Relaxed structures from a DFT study of the aqueous cleavage of the Si-O bond of SiF3-OSiH3 (a cluster model of SiO2) by OH⁻ with N(CH3)4⁺; 3 further explicit waters, its parts already together

They can include metastable forms and fragments. Learned potentials proposed many of the starting structures.

The reactants' complex (4 C, 3 F, 22 H, 1 N, 5 O and 2 Si atoms, singlet), relaxed in B3LYP-D4 in a continuum of water:
37
pbc="F F F"
F -1.175 1.807 -0.77
Si -2.471 0.915 -0.593
F -3.692 1.722 -1.197
F -2.289 -0.399 -1.46
O -2.703 0.572 0.927
Si -3.151 -0.14 2.36
O 1.74 1.782 -2.057
C 1.343 -1.253 2.767
N 1.533 -0.391 1.555
C 0.798 -0.993 0.395
C 2.994 -0.304 1.224
C 1.003 0.984 1.833
O -1.852 1.522 -3.93
O 0.392 0.214 -3.649
O -0.073 -2.187 -2.733
H -4.541 0.263 2.658
H -2.222 0.345 3.401
H -3.046 -1.606 2.203
H 1.107 1.997 -1.357
H 1.724 -2.256 2.544
H 1.898 -0.809 3.601
H 0.272 -1.293 2.998
H 0.91 -0.332 -0.471
H -0.256 -1.1 0.67
H 1.231 -1.977 0.182
H 3.368 -1.318 1.038
H 3.517 0.147 2.075
H 3.11 0.317 0.329
H 1.159 1.604 0.944
H 1.548 1.398 2.69
H -0.065 0.906 2.062
H -0.988 0.992 -3.841
H -2.541 0.854 -4.055
H 0.834 0.152 -4.508
H 1.224 1.168 -2.684
H -0.751 -2.049 -2.056
H 0.112 -1.253 -3.096

The products' complex (4 C, 3 F, 22 H, 1 N, 5 O and 2 Si atoms, singlet), relaxed in B3LYP-D4 in a continuum of water:
37
pbc="F F F"
F 3.542 -1.38 -2.771
Si 2.451 -0.848 -1.659
F 2.885 0.772 -2.044
F 2.041 -2.459 -1.307
O -1.232 -1.964 -1.605
Si -1.174 -3.406 -0.805
O 2.963 -0.651 -0.082
C -0.36 -0.363 1.435
N -0.111 1.041 1.9
C 0.167 1.917 0.717
C 1.069 1.059 2.825
C -1.322 1.548 2.622
O -2.59 0.436 -1.596
O 0.887 -0.589 -2.171
O -0.412 1.743 -2.705
H -2.582 -3.816 -0.588
H -0.481 -4.448 -1.605
H -0.496 -3.285 0.51
H -0.568 1.885 -3.65
H -0.564 -0.988 2.312
H -1.22 -0.357 0.758
H 0.534 -0.717 0.912
H 0.342 2.939 1.074
H -0.702 1.887 0.051
H 1.054 1.535 0.2
H 1.234 2.091 3.157
H 0.85 0.412 3.682
H 1.944 0.689 2.279
H -2.173 1.525 1.931
H -1.512 0.897 3.483
H -1.127 2.575 2.954
H -2.222 -0.478 -1.56
H -3.368 0.373 -2.169
H -0.369 -1.49 -1.822
H 0.596 0.323 -2.413
H 3.279 0.244 0.11
H -1.251 1.347 -2.361

An intermediate (4 C, 3 F, 22 H, 1 N, 5 O and 2 Si atoms, singlet), relaxed in B3LYP-D4 in a continuum of water:
37
pbc="F F F"
F -2.172 3.258 2.285
Si -1.339 2.117 1.437
F -2.617 1.023 1.725
F -0.121 3.293 1.154
O -1.639 2.013 -0.213
Si -1.091 2.912 -1.49
O -0.23 1.15 2.19
C 1.999 -1.612 0.629
N 1.89 -0.798 -0.625
C 2.738 -1.412 -1.697
C 0.46 -0.768 -1.073
C 2.359 0.601 -0.356
O -2.125 -2.398 0.649
O -0.89 -1.43 2.895
O -2.982 -0.331 -0.941
H -1.78 2.378 -2.689
H 0.37 2.777 -1.683
H -1.444 4.342 -1.326
H -0.547 0.258 2.467
H 3.049 -1.629 0.942
H 1.376 -1.147 1.4
H 1.646 -2.628 0.415
H 2.382 -2.433 -1.88
H 3.778 -1.426 -1.352
H 2.643 -0.806 -2.605
H 0.394 -0.174 -1.992
H -0.142 -0.312 -0.282
H 0.13 -1.796 -1.257
H 1.72 1.037 0.42
H 3.401 0.558 -0.019
H 2.278 1.178 -1.284
H -1.366 -1.794 2.106
H -2.921 -2.91 0.857
H -2.44 -1.658 0.071
H -1.532 -1.481 3.619
H -2.545 0.499 -0.643
H -2.69 -0.45 -1.857

An intermediate (4 C, 3 F, 22 H, 1 N, 5 O and 2 Si atoms, singlet), relaxed in B3LYP-D4 in a continuum of water:
37
pbc="F F F"
F 2.407 1.783 2.427
Si 1.192 0.578 2.29
F 2.259 -0.507 1.558
F 1.635 0.037 3.849
O 0.634 1.268 0.814
Si 1.152 2.543 -0.053
O -0.183 -0.48 2.299
C -0.033 -2.395 -3.218
N 0.048 -1.602 -1.949
C -0.789 -0.366 -2.079
C -0.46 -2.429 -0.805
C 1.473 -1.215 -1.688
O -2.195 2.607 2.089
O 0.064 1.912 3.291
O -2.568 0.054 1.269
H 2.549 2.385 -0.54
H 0.274 2.672 -1.246
H 1.07 3.823 0.702
H -0.227 -1.022 3.097
H 0.579 -3.298 -3.103
H -1.081 -2.664 -3.395
H 0.347 -1.777 -4.039
H -0.707 0.205 -1.148
H -0.41 0.224 -2.922
H -1.829 -0.665 -2.257
H -1.502 -2.702 -1.009
H -0.391 -1.833 0.112
H 0.162 -3.328 -0.724
H 1.821 -0.592 -2.52
H 2.073 -2.13 -1.619
H 1.516 -0.66 -0.744
H -2.063 3.207 1.34
H -2.535 -0.102 0.314
H 0.566 2.716 3.5
H -0.766 2.216 2.81
H -1.659 -0.191 1.61
H -2.424 1.728 1.686

An intermediate (4 C, 3 F, 22 H, 1 N, 5 O and 2 Si atoms, singlet), relaxed in B3LYP-D4 in a continuum of water:
37
pbc="F F F"
F -0.613 -1.291 -1.537
Si -2.211 -0.885 -1.158
F -2.725 -0.998 -2.768
F -1.817 0.767 -1.37
O -1.517 -0.648 0.706
Si -2.489 -0.129 1.971
O -3.752 -0.455 -0.483
C 2.281 0.358 -0.889
N 2.002 1.689 -0.257
C 1.362 1.482 1.082
C 1.073 2.472 -1.137
C 3.286 2.443 -0.087
O -0.688 -4.172 0.286
O -2.502 -2.566 -0.795
O 0.554 -2.052 1.378
H -3.565 -1.089 2.294
H -3.021 1.219 1.691
H -1.569 -0.049 3.134
H 1.347 -1.806 0.879
H 2.944 -0.208 -0.224
H 1.331 -0.171 -1.027
H 2.768 0.53 -1.857
H 2.05 0.905 1.711
H 0.427 0.934 0.938
H 1.166 2.464 1.53
H 0.89 3.446 -0.668
H 1.553 2.606 -2.114
H 0.137 1.912 -1.24
H 3.062 3.41 0.38
H 3.736 2.591 -1.075
H 3.953 1.855 0.554
H -1.382 -3.598 -0.154
H -0.239 -4.632 -0.439
H -0.667 -1.156 0.942
H -3.399 -2.72 -0.472
H -4.01 0.449 -0.704
H 0.241 -2.909 0.98
